Relaxed structures: amorphous As9Ge9Te82

A learned potential made each cell by melting and quenching, and DFT then relaxed it at 0 K.

A cell of the glass, with its volume free (As8Ge9Te80), relaxed in r2SCAN+rVV10:
97
Lattice="15.1509 0 0 0 15.1509 0 0 0 15.1509" pbc="T T T"
Te 1.152 1.197 0.279
Ge 11.403 5.013 0.547
Te 9.372 6.671 0.56
Te 9.19 13.989 0.704
Te 7.676 4.547 0.835
Te 4.172 13.804 0.758
Te 1.066 3.727 1.303
Te 13.336 6.628 1.316
As 3.315 11.417 1.587
Te 1.742 8.15 1.993
Te 11.018 2.941 2.122
Te 5.929 8.35 2.063
Te 12.569 11.83 2.115
Te 9.974 10.706 2.232
Te 5.126 5.69 2.33
Te 1.024 12.246 2.584
Te 4.083 2.405 2.875
Te 9.775 14.677 3.302
As 13.898 5.338 3.595
Te 6.628 1.749 3.712
Te 10.114 8.406 3.706
Ge 0.788 9.9 3.738
Te 12.471 14.139 3.708
Te 6.823 12.875 3.892
Te 2.649 6.215 4
Te 13.377 9.48 4.124
Te 4.051 13.336 4.115
Te 11.534 4.543 4.316
Te 0.316 1.206 4.437
Te 5.901 9.213 4.827
Te 7.385 5.576 5.043
Ge 2.822 1.678 5.096
Te 13.823 7.122 5.571
Ge 3.797 7.964 5.643
As 6.692 3.15 5.927
Te 14.985 12.866 5.941
Te 1.823 9.628 6.151
Te 10.817 11.874 6.308
Te 9.98 9.249 6.447
Te 7.565 13.693 6.379
Te 9.024 2.102 6.544
Te 3.896 14.88 6.46
As 2.952 3.595 6.675
As 14.932 0.202 6.835
Te 12.325 0.597 6.849
Te 0.338 3.89 6.825
Te 4.483 11.064 7.138
Te 8.747 6.245 7.321
Ge 13.196 11.641 7.422
Te 4.465 6.611 7.887
Te 7.127 11.424 7.93
Te 12.041 4.467 8.056
Te 0.747 6.168 8.403
Te 13.96 9.395 8.466
Te 6.757 7.846 8.613
Te 2.967 1.909 8.737
Ge 8.352 1.85 9.078
Ge 12.342 2.094 9.055
As 4.02 12.288 9.447
As 10.087 12.179 9.494
Te 1.408 12.754 9.532
Te 6.918 3.982 9.747
Te 12.685 12.977 9.652
Te 6.631 15.106 9.658
Te 10.164 9.603 9.875
Ge 5.187 2.068 10.179
Te 12.616 6.206 10.173
Te 14.527 1.792 10.482
Te 10.389 1.221 10.566
Te 1.371 5.119 10.877
As 13.31 10.425 10.9
Te 4.415 10.244 11.003
Te 4.086 5.984 11.121
Te 2.005 8.899 11.078
Ge 0.538 11.072 11.312
Te 10.391 5.703 11.745
Te 2.982 14.867 11.87
Te 6.976 7.418 12.239
Te 9.683 12.745 12.212
Te 8.405 10.148 12.277
Te 13.668 15.066 12.33
Te 4.186 2.106 12.61
Te 13.776 8.178 12.623
Te 7.303 4.157 13.206
Te 11.739 3.893 13.332
Te 4.837 13.108 13.305
Te 12.225 12.043 13.389
Te 7.154 1.402 13.634
Te 0.613 12.205 13.727
Te 3.958 5.617 13.967
Te 5.406 8.578 14.22
Te 9.942 1.099 14.429
Te 1.199 5.614 14.401
Te 12.116 9.488 14.456
Te 2.169 10.127 14.715
Te 6.859 10.989 14.72
Te 13.563 1.042 14.84

A cell of the glass, with its volume free (As10Ge9Te83), relaxed in r2SCAN+rVV10:
102
Lattice="15.3357 0 0 0 15.3357 0 0 0 15.3357" pbc="T T T"
Te 5.893 3.115 0.006
Te 12.219 6.006 0.313
As 3.071 11.906 0.272
Te 0.801 9.423 0.38
Te 4.003 14.329 0.824
Te 7.856 5.086 0.909
As 0.49 1.023 1.019
Te 14.431 3.276 0.987
Te 8.555 13.55 0.969
Te 1.935 4.705 1.085
Te 12.393 1.351 1.45
Te 10.047 7.447 1.585
Te 2.804 2.142 1.725
Te 15.138 7.316 1.838
Te 9.312 1.934 1.933
Te 6.968 8.255 2.04
Te 13.209 10.598 2.075
Te 6.29 11.075 2.277
Te 6.719 0.758 2.562
Te 1.034 13.111 2.601
Te 13.566 13.272 2.577
As 10.206 13.766 3.106
Te 4.381 13.191 3.417
Te 4.279 6.446 3.508
As 11.173 4.62 3.563
Te 10.268 11.172 3.736
Te 5.694 3.052 3.773
Te 2.998 9.399 3.888
Te 13.772 4.598 4.188
Ge 1.043 7.709 4.19
Te 0.667 1.826 4.282
Te 10.583 7.032 4.341
Te 0.977 11.254 4.71
Te 7.751 10.776 4.83
Te 8.572 14.703 4.97
Te 2.15 5.531 5.114
Te 2.668 0.176 5.272
Te 13.479 1.056 5.435
Te 9.985 3.268 5.481
Te 6.252 6.605 5.519
Te 14.445 8.512 5.771
Te 14.222 13.82 6.006
Te 4.975 11.787 6.333
Te 5.127 2.602 6.481
Te 14.259 5.868 6.645
Te 5.561 14.515 6.724
Te 10.235 13.763 7.139
Te 10.739 5.279 7.315
Ge 9.27 11.171 7.315
As 5.27 8.158 7.393
Te 2.428 11.918 7.564
Te 7.879 8.12 7.856
Te 7.394 2.89 8.038
Te 1.97 0.994 8.077
Te 11.683 10.091 8.215
Ge 8.286 5.429 8.31
Ge 15.254 14.506 8.329
Te 12.019 2.054 8.37
Ge 4.167 14.873 8.966
Te 0.749 7.918 9.133
Ge 12.48 12.743 9.1
Ge 8.261 14.373 9.148
Te 4.382 6.497 9.269
Te 7.829 11.674 9.613
Te 11.652 7.468 9.724
Te 15.129 12.237 9.671
Te 13.288 0.087 9.899
Te 15.103 3.732 9.925
Te 3.655 12.6 10.023
Te 10.199 2.827 10.381
Te 5.512 1.039 10.634
Te 2.291 2.847 10.594
Ge 14 8.091 10.687
Te 8.14 6.274 10.758
Ge 9.82 10.36 10.972
Te 4.83 8.58 11.092
As 1.691 6.546 11.198
Te 9.727 14.736 11.407
As 11.704 4.66 11.53
Te 11.431 12.496 11.632
Te 13.842 10.376 11.925
As 2.393 8.735 12.108
Te 13.629 2.926 12.154
Te 7.749 3.995 12.242
Te 14.785 6.585 12.664
Te 4.786 4.429 13.133
Te 4.734 15.237 13.059
Te 6.59 13.163 13.24
Te 1.788 12.153 13.356
Te 8.604 10.551 13.474
Te 2.027 3.89 13.62
Te 0.679 0.677 13.731
Te 8.967 7.771 13.784
Te 10.267 4.673 13.929
Te 12.471 8.815 13.956
Te 4.995 10.888 14.006
Te 14.805 13.514 13.983
Te 11.559 0.501 14.27
Te 3.051 8.138 14.627
As 9.006 0.542 15.05
As 6.667 7.137 14.999
Te 11.208 10.861 15.282

A cell of the glass, with its volume free (As8Ge9Te80), relaxed in r2SCAN+rVV10:
97
Lattice="15.0879 0 0 0 15.0879 0 0 0 15.0879" pbc="T T T"
Te 7.552 4.374 0.177
Te 7.24 8.58 0.181
Te 13.521 2.809 0.399
Te 3.184 5 0.69
Ge 8.815 6.571 0.778
As 9.465 2.521 1.243
Ge 11.387 4.115 1.207
Te 14.895 14.174 1.338
Te 7.369 12.464 1.425
Te 11.087 10.052 1.493
As 1.459 12.047 1.726
Ge 8.472 10.146 1.861
Te 4.192 7.315 2.045
Te 11.628 0.746 2.058
Te 1.298 4.056 2.537
Te 15.075 6.602 2.606
Te 4.111 10.427 2.615
Te 2.535 1.098 2.84
Te 14.862 10.403 2.985
Te 6.467 4.801 3.175
Te 9.201 6.596 3.345
Te 9.595 14.279 3.369
Ge 8.386 2.932 3.477
Ge 2.169 7.399 3.727
Te 5.046 12.886 3.699
Te 6.842 0.806 3.754
Te 11.907 4.743 3.761
Te 13.282 12.568 4.102
Te 4.489 2.443 4.188
Te 8.115 9.612 4.44
Ge 10.983 10.95 4.363
Te 13.612 2.487 4.458
As 1.863 9.622 4.787
Te 2.746 13.492 5.227
Te 12.146 8.618 5.32
As 9.915 3.278 5.452
Te 7.636 12.188 5.53
Te 2.865 5.629 5.628
Te 11.37 14.511 5.588
Te 5.989 5.644 5.886
Te 4.597 9.518 6.008
Te 8.914 5.516 6.363
Te 0.257 8.281 6.543
Te 14.71 3.856 6.718
Te 14.436 14.285 6.738
Te 8.467 1.377 6.989
Ge 3.696 11.815 7.002
Te 10.225 12.286 6.951
As 1.441 2.006 7.187
Te 14.905 11.513 7.231
As 2.514 7.378 7.604
Te 5.981 2.441 7.819
Te 11.836 9.121 8.039
Te 5.819 12.854 8.18
Te 8.93 8.901 8.348
Te 5.836 9.263 8.761
Te 10.963 4.902 8.901
Te 0.223 0.507 9.002
Te 2.918 3.315 8.951
Te 1.944 11.527 8.96
Te 13.165 6.831 9.123
Te 11.972 1.472 9.248
Te 5.133 6.565 9.221
As 9.38 1.965 9.464
Te 1.52 5.724 9.52
Te 4.114 14.372 9.83
Te 7.28 4.928 9.873
Ge 6.153 0.89 10.016
Te 8.445 14.688 10.231
Te 9.425 10.805 10.481
Te 12.035 14.058 10.455
Te 0.324 8.47 10.603
Te 14.389 3.19 11.359
Te 11.181 5.389 11.685
Te 6.476 9.688 11.78
Te 8.038 6.409 12.136
Te 6.131 2.419 12.155
Te 10.765 9.058 12.2
Te 6.007 12.356 12.333
Te 3.991 8.466 12.407
Te 1.223 13.676 12.382
Te 10.148 2.991 12.665
Te 0.869 4.734 13.036
Te 14.792 7.238 13.021
Te 2.645 11.321 12.95
Ge 12.622 2.205 13.064
Te 12.885 10.569 13.088
Te 12.846 14.679 13.089
Te 5.446 6.222 13.346
Te 9.374 12.294 13.42
Te 6.409 0.394 14.045
Te 9.176 15.061 14.205
Te 1.804 15.073 14.694
Te 11.273 6.346 14.91
Te 0.917 10.301 14.91
As 11.621 12.125 14.852
Te 5.08 11.663 15.026

A cell of the glass, with its volume free (As10Ge9Te84), relaxed in r2SCAN+rVV10:
103
Lattice="15.3995 0 0 0 15.3995 0 0 0 15.3995" pbc="T T T"
Te 1.549 11.875 0.214
Te 7.73 6.713 0.303
Te 3.711 2.921 0.588
Te 1.95 5.976 0.884
Te 12.335 0.384 1.01
Te 14.079 7.923 1.17
Te 11.812 10.213 1.465
Te 9.792 12.201 1.549
Te 4.183 11.681 1.575
Te 10.681 6.097 1.845
Te 13.931 13.735 2.025
Te 2.712 8.358 2.119
Te 5.26 15.035 2.288
Te 13.853 4.02 2.361
Te 9.916 15.366 2.531
Te 5.575 5.529 2.713
Te 0.741 15.288 2.911
Te 9.591 2.694 2.993
Te 6.848 9.548 3.041
Te 3.63 1.744 3.128
As 13.017 6.386 3.08
Te 0.06 9.492 3.065
Te 1.133 4.59 3.218
Ge 7.048 7.186 4.102
Te 12.56 10.081 4.189
Te 7.284 0.201 4.257
Te 9.481 6.374 4.605
Te 12.604 12.931 4.698
Te 3.976 4.745 4.864
Te 12.56 0.57 5.216
Ge 15.206 0.539 5.322
Te 6.066 13.212 5.259
Te 0.902 11.742 5.533
Ge 9.756 2.864 5.62
Ge 6.422 10.207 5.607
Te 3.346 7.319 5.794
Te 3.563 10.791 5.813
Te 0.47 2.989 6.026
Te 12.038 4.15 6.117
Te 14.912 7.531 6.062
Te 3.382 0.03 6.15
Te 7.691 4.07 6.641
Te 6.039 7.487 6.583
Te 9.236 0.549 6.789
Te 8.804 10.639 6.806
Te 14.785 10.139 7.179
Te 9.297 7.984 7.406
Ge 2.471 2.077 7.507
Te 11.52 12.82 7.518
Te 15.218 14.59 7.654
As 6.944 1.772 7.751
As 12.667 15.241 7.813
Te 6.48 13.265 8.009
As 10.883 5.314 8.162
Te 4.309 3.692 8.281
Te 15.275 6.105 8.382
As 3.857 10.784 8.527
As 4.36 14.758 8.556
Ge 12.821 6.347 9.296
Te 2.014 9.088 9.283
Te 2.603 12.917 9.29
Te 12.368 8.901 9.427
Te 13.737 2.643 9.578
Te 10.862 3.228 9.737
Te 1.327 1.434 9.81
As 7.782 2.271 10.094
Te 6.8 5.646 10.236
Te 8.797 7.542 10.242
Te 9.136 0.069 10.531
Te 11.427 12.626 10.578
Te 8.542 11.369 10.721
Te 14.106 13.841 10.677
Te 4.415 7.059 10.846
Te 2.497 3.765 10.912
Te 5.191 14.581 11.447
Ge 14.016 9.016 11.502
As 12.883 5.393 11.603
Te 0.598 10.713 11.611
Te 13.251 0.896 11.674
Te 5.681 1.804 11.665
Te 15.06 6.747 12.179
Te 4.639 11.167 12.703
Te 9.04 3.91 12.815
Te 6.778 9.164 12.788
Te 11.088 6.961 12.904
Ge 9.694 0.48 13.072
Ge 8.646 12.183 13.122
Te 0.779 3.601 13.252
Te 2.401 13.181 13.266
Te 3.984 6.313 13.499
Te 12.457 9.761 13.459
Te 0.769 0.895 13.609
Te 10.896 13.511 13.553
Te 14.392 11.92 13.776
Te 6.414 13.521 13.912
Te 11.169 2.541 13.996
Te 3.37 0.481 14.708
Te 7.678 0.506 14.742
As 5.516 7.995 14.806
Te 12.406 5.506 14.933
Te 7.328 4.067 14.975
Te 8.491 10.415 15.049
As 3.411 9.838 15.293

A cell of the glass, with its volume free (As8Ge9Te80), relaxed in r2SCAN+rVV10:
97
Lattice="15.0946 0 0 0 15.0946 0 0 0 15.0946" pbc="T T T"
As 9.338 8.266 0.191
Te 4.928 9.736 0.39
Te 9.846 13.734 0.549
Te 4.647 13.676 0.697
Ge 3.274 0.82 0.92
Te 0.711 0.237 1.011
Te 7.631 10.008 1.207
Ge 7.64 1.305 1.318
Te 3.043 6.434 1.356
Te 10.095 2.247 1.511
Te 6.26 3.511 1.791
Te 15.084 3.195 1.977
Te 12.695 8.572 2.172
Te 10.971 10.726 2.271
Te 11.961 14.767 2.399
As 10.807 6.692 2.603
Te 6.734 14.228 2.569
Te 5.337 7.312 2.71
Te 13.484 12.393 2.7
Te 4.099 2.227 3.025
Te 14.895 5.846 2.982
Te 2.053 10.096 3.118
Te 0.808 13.876 3.512
Te 9.284 3.924 3.558
As 1.349 2.208 4.045
Ge 12.541 5.685 4.102
Te 4.584 10.527 4.158
Te 9.253 7.789 4.476
Te 5.733 5.367 4.748
Te 8.045 11.363 4.844
Te 8.536 0.499 4.909
Te 11.752 3.358 4.864
Te 4.426 13.19 4.967
Ge 10.529 10.318 5.069
Te 0.414 9.792 5.284
Te 14.715 0.817 5.479
As 1.383 4.276 5.479
Te 11.349 13.156 5.782
Te 12.883 7.379 6.038
Te 0.333 12.384 6.249
Te 6.312 1.202 6.33
As 8.812 13.363 6.374
Te 14.356 3.522 6.777
Ge 10.367 7.002 6.84
Te 2.959 7.38 6.815
As 5.367 6.407 7.126
Te 6.805 8.629 7.322
Te 3.019 12.551 7.326
Te 3.237 3.409 7.41
Te 2.591 0.577 7.625
As 10.831 1.264 7.713
Te 8.761 4.619 7.69
Te 10.318 9.34 8.189
Ge 12.341 12.799 8.327
Te 13.038 0.275 8.698
Te 5.806 13.337 8.711
Te 6.975 2.789 8.93
Te 11.054 3.619 8.916
Te 13.849 6.789 8.947
Te 13.127 9.531 8.931
Te 9.071 0.205 9.484
Te 2.762 8.088 9.508
Te 1.972 4.595 9.61
Te 1.27 10.37 9.551
As 7.69 7.858 9.694
Te 10.044 12.696 9.698
Te 4.316 0.26 9.907
Te 5.023 11.173 10.339
Te 5.546 6.439 10.504
Te 0.803 2.282 10.75
Te 1.013 13.947 10.867
Te 7.429 10.12 11.102
Te 13.921 12.376 11.127
Te 7.08 4.326 11.415
Te 10.648 6.417 11.465
Te 14.966 6.666 11.611
Te 12.214 2.304 11.706
Ge 14.76 9.576 11.677
Te 7.083 14.64 12.239
Te 9.663 2.445 12.737
Ge 12.721 6.877 12.984
Te 2.753 13.169 13.026
Te 5.102 8.344 13.086
Te 10.081 9.927 13.224
Te 11.475 13.593 13.322
Te 0.811 3.059 13.392
Ge 10.04 4.944 13.555
Te 13.203 0.607 13.725
Te 3.484 2.292 13.83
Te 12.742 9.459 13.798
Te 7.638 12.518 13.907
Te 6.608 1.654 14.038
Te 4.045 5.821 14.025
Te 1.148 9.345 13.968
Te 7.933 6.162 14.599
Te 0.906 12.03 14.679
Te 12.309 5.16 14.919

A cell of the glass, with its volume free (As10Ge9Te84), relaxed in r2SCAN+rVV10:
103
Lattice="15.3708 0 0 0 15.3708 0 0 0 15.3708" pbc="T T T"
Ge 12.334 14.747 0.092
Te 8.217 12.619 0.302
Te 12.436 1.992 0.498
Te 8.221 6.82 0.475
Te 2.046 9.899 0.508
Te 4.23 6.332 0.551
Te 6.342 2.275 0.723
As 15.096 1.527 0.768
Te 0.385 4.03 1.16
Te 6.324 10.373 1.249
Te 13.921 8.014 1.323
Te 12.079 6.009 1.811
Te 14.525 11.939 2.076
Te 10.371 9.928 2.254
Te 4.333 12.174 2.299
Ge 9.885 7.356 2.429
Ge 7.63 14.107 2.411
Te 9.747 0.228 2.508
Te 12.279 13.597 2.475
Te 5.529 0.369 2.62
As 2.191 0.908 2.781
Te 6.746 4.804 3.003
Te 1.861 8.925 3.061
Te 3.343 6.022 3.19
Te 9.336 3.785 3.421
Te 1.634 13.876 3.381
Ge 15.061 3.756 3.656
Te 12.784 2.425 3.876
Te 4.278 3.414 3.986
Te 3.69 10.62 4.43
Te 7.429 12.624 4.564
Te 14.785 6.155 4.667
Te 14.31 10.513 4.681
Ge 9.068 7.135 4.758
As 10.164 10.4 4.83
Te 1.53 2.28 4.937
Te 7.047 8.762 4.946
Te 9.167 1.121 5.08
As 12.162 11.921 5.445
Te 11.267 8.194 5.697
Ge 9.29 4.923 5.833
Te 14.058 14.464 5.905
Te 9.406 13.866 6.143
As 1.466 5.893 6.323
Te 5.357 6.926 6.307
Te 1.63 13.999 6.479
Te 12.847 2.677 6.65
Te 1.855 8.426 6.833
Te 7.513 3.379 7.008
Te 11.632 5.14 7.043
Te 4.49 13.934 6.957
Te 4.616 1.328 7.271
Te 14.528 9.133 7.448
Te 11.866 11.208 7.967
Te 3.875 4.624 8.05
As 13.893 0.096 8.234
Te 5.797 10.739 8.253
As 0.051 5.5 8.367
Te 8.764 7.955 8.435
Te 8.728 11.054 8.442
Ge 6.15 8.151 8.476
Te 0.235 11.573 8.607
Te 7.958 13.894 8.874
Te 1.178 3.237 8.967
Te 11.561 14.465 9.089
Te 0.885 14.57 9.331
Te 7.706 4.065 9.733
Te 10.471 1.551 9.894
Te 4.369 1.222 10.051
Ge 5.109 3.713 10.115
Te 1.301 7.027 10.189
Te 14.08 2.512 10.28
Te 3.509 13.201 10.456
Te 11.067 5.495 10.736
Te 3.932 10.179 10.651
Te 5.235 7.52 10.797
As 13.688 5.093 10.902
Te 11.404 8.904 10.977
Te 14.785 11.066 11.167
Te 8.706 7.954 11.342
Te 6.57 13.596 11.436
Te 11.208 11.454 12.034
Te 1.614 5.081 12.12
Te 7.385 11.11 12.402
As 7.586 1.395 12.476
Te 11.463 1.961 12.456
Te 1.641 9.925 12.457
Te 4.558 4.387 12.6
Te 2.605 13.377 13.067
Te 7.331 3.879 13.28
As 10.919 5.356 13.387
Te 0.1 1.302 13.543
Te 13.554 5.307 13.54
Te 3.134 0.72 13.612
Te 13.684 8.621 14.019
Te 5.29 10.227 14.008
Te 14.371 13.959 13.962
Te 10.165 7.842 14.132
Te 10.071 14.266 14.111
Te 6 0.178 14.207
Ge 9.463 1.569 14.242
Te 2.13 7.234 14.401
Te 12.659 11.269 14.531
